Relaxed crystal structures

Mn2SbN3 (Cmc21), relaxed in r2SCAN:
{"group": "Cmc2_1", "cell": {"a": 10.194, "b": 5.842, "c": 5.476}, "sites": [["Mn", "8b", 0.1706, 0.8472, 0], ["Sb", "4a", 0, 0.3297, -0.0075], ["N", "8b", 0.162, 0.8211, 0.3795], ["N", "4a", 0, 0.3398, 0.367]]}

Li3Mn5N4 (Cm), relaxed in r2SCAN:
{"group": "Cm", "cell": {"a": 6.244, "b": 7.506, "c": 5.811, "beta": 93.07}, "sites": [["Li", "2a", 0, 0, 0], ["Li", "4b", 0.2019, 0.2692, 0.7911], ["Mn", "2a", 0.3858, 0, 0.4669], ["Mn", "2a", 0.4158, 0, 0.0037], ["Mn", "2a", 0.9821, 0, 0.5261], ["Mn", "4b", 0.2013, 0.2919, 0.2596], ["N", "2a", 0.2119, 0, 0.7386], ["N", "2a", 0.6895, 0, 0.5117], ["N", "4b", 0.4401, 0.251, 0.0618]]}

LiMn5N4 (P-42m), relaxed in r2SCAN:
{"group": "P-42m", "cell": {"a": 4.903, "c": 4.925}, "sites": [["Mn", "1a", 0, 0, 0], ["Li", "1d", 0.5, 0.5, 0], ["Mn", "1c", 0, 0, 0.5], ["Mn", "1b", 0.5, 0.5, 0.5], ["Mn", "2f", 0.5, 0, 0.5], ["N", "4n", 0.2435, 0.2435, 0.2865]]}

Mn4CN2 (P4/mmm), relaxed in r2SCAN:
{"group": "P4/mmm", "cell": {"a": 2.93, "c": 8.08}, "sites": [["Mn", "1a", 0, 0, 0], ["Mn", "1b", 0, 0, 0.5], ["Mn", "2h", 0.5, 0.5, 0.2492], ["N", "2g", 0, 0, 0.2408], ["C", "1d", 0.5, 0.5, 0.5]]}

Mn5TiN4 (P4/mmm), relaxed in r2SCAN:
{"group": "P4/mmm", "cell": {"a": 2.984, "c": 11.865}, "sites": [["Ti", "1a", 0, 0, 0], ["N", "1c", 0.5, 0.5, 0], ["Mn", "2h", 0.5, 0.5, 0.1796], ["N", "2g", 0, 0, 0.1766], ["Mn", "2g", 0, 0, 0.3378], ["Mn", "1d", 0.5, 0.5, 0.5], ["N", "1b", 0, 0, 0.5]]}

Mn2NH (P4/mmm), relaxed in r2SCAN:
{"group": "P4/mmm", "cell": {"a": 2.936, "c": 4.01}, "sites": [["Mn", "1a", 0, 0, 0], ["Mn", "1d", 0.5, 0.5, 0.5], ["N", "1b", 0, 0, 0.5], ["H", "1c", 0.5, 0.5, 0]]}

Mn3SiN4 (I-42m), relaxed in r2SCAN:
{"group": "I-42m", "cell": {"a": 4.446, "c": 8.775}, "sites": [["Si", "2a", 0, 0, 0], ["Mn", "2b", 0, 0, 0.5], ["Mn", "4d", 0, 0.5, 0.25], ["N", "8i", 0.223, 0.223, 0.1178]]}

Mn3PN4 (P-43m), relaxed in r2SCAN:
{"group": "P-43m", "cell": {"a": 4.428}, "sites": [["P", "1a", 0, 0, 0], ["Mn", "3c", 0, 0.5, 0.5], ["N", "4e", 0.215, 0.215, 0.215]]}

Mn4PN5 (C222), relaxed in r2SCAN:
{"group": "C222", "cell": {"a": 21.844, "b": 4.46, "c": 4.46}, "sites": [["P", "4e", 0.3998, 0, 0], ["Mn", "2a", 0, 0, 0], ["Mn", "4e", 0.1996, 0, 0], ["Mn", "2c", 0.5, 0, 0.5], ["Mn", "4f", 0.0975, 0, 0.5], ["Mn", "4f", 0.2996, 0, 0.5], ["N", "8l", 0.0559, 0.2882, 0.2119], ["N", "8l", 0.1437, 0.7137, 0.2135], ["N", "4k", 0.25, 0.25, 0.2422]]}

Mn3SiN4 (P-43m), relaxed in r2SCAN:
{"group": "P-43m", "cell": {"a": 4.419}, "sites": [["Si", "1a", 0, 0, 0], ["Mn", "3c", 0, 0.5, 0.5], ["N", "4e", 0.2271, 0.2271, 0.2271]]}

Mn5P3N8 (P1), relaxed in r2SCAN:
{"group": "P1", "cell": {"a": 4.553, "b": 4.572, "c": 8.321, "alpha": 90.88, "beta": 90.37, "gamma": 90.16}, "sites": [["Mn", "1a", 0, 0, 0], ["Mn", "1a", 0.0044, 0.5387, 0.7749], ["Mn", "1a", 0.4611, 0.5185, 0.5107], ["Mn", "1a", 0.4691, 0.9959, 0.2459], ["Mn", "1a", 0.4741, 0.5569, 0.0028], ["P", "1a", 0.4724, 0.0194, 0.7441], ["P", "1a", 0.9605, 0.5017, 0.2724], ["P", "1a", 0.9618, 0.014, 0.5082], ["N", "1a", 0.1352, 0.2606, 0.3987], ["N", "1a", 0.1877, 0.6958, 0.1756], ["N", "1a", 0.2181, 0.8485, 0.6179], ["N", "1a", 0.2888, 0.2407, 0.8541], ["N", "1a", 0.6743, 0.7962, 0.8401], ["N", "1a", 0.7082, 0.1868, 0.6146], ["N", "1a", 0.7371, 0.3102, 0.1667], ["N", "1a", 0.7905, 0.7538, 0.3998]]}

Mn4PN5 (C2), relaxed in r2SCAN:
{"group": "C2", "cell": {"a": 15.983, "b": 4.387, "c": 6.286, "beta": 100.97}, "sites": [["P", "4c", 0.1001, 0.5, 0.7997], ["Mn", "2a", 0, -0.0017, 0], ["Mn", "4c", 0.1997, -0.004, 0.5932], ["Mn", "2b", 0, 0.0001, 0.5], ["Mn", "4c", 0.0985, 0.4793, 0.2983], ["Mn", "4c", 0.2011, -0.0032, 0.1023], ["N", "4c", 0.1005, 0.2805, 0.0113], ["N", "4c", 0.1853, 0.7205, 0.8391], ["N", "4c", 0.9856, 0.717, 0.2438], ["N", "4c", 0.8996, 0.2758, 0.4114], ["N", "4c", 0.2989, 0.2434, 0.6476]]}

Mn3SiN4 (P21), relaxed in r2SCAN:
{"group": "P2_1", "cell": {"a": 6.738, "b": 4.195, "c": 5.938, "beta": 89.06}, "sites": [["Si", "2a", 0.1194, 0, 0.083], ["Mn", "2a", 0.3787, -0.0458, 0.5891], ["Mn", "2a", 0.6251, -0.0414, 0.0809], ["Mn", "2a", 0.8801, -0.0413, 0.5893], ["N", "2a", 0.0948, 0.4146, 0.0668], ["N", "2a", 0.3691, 0.453, 0.5831], ["N", "2a", 0.6539, 0.4455, 0.0599], ["N", "2a", 0.877, 0.4454, 0.626]]}

Mn3SiN4 (I-4m2), relaxed in r2SCAN:
{"group": "I-4m2", "cell": {"a": 2.829, "c": 20.401}, "sites": [["Si", "2c", 0, 0.5, 0.25], ["Mn", "2b", 0, 0, 0.5], ["Mn", "4e", 0, 0, 0.1098], ["N", "4e", 0, 0, 0.2017], ["N", "4e", 0, 0, 0.406]]}
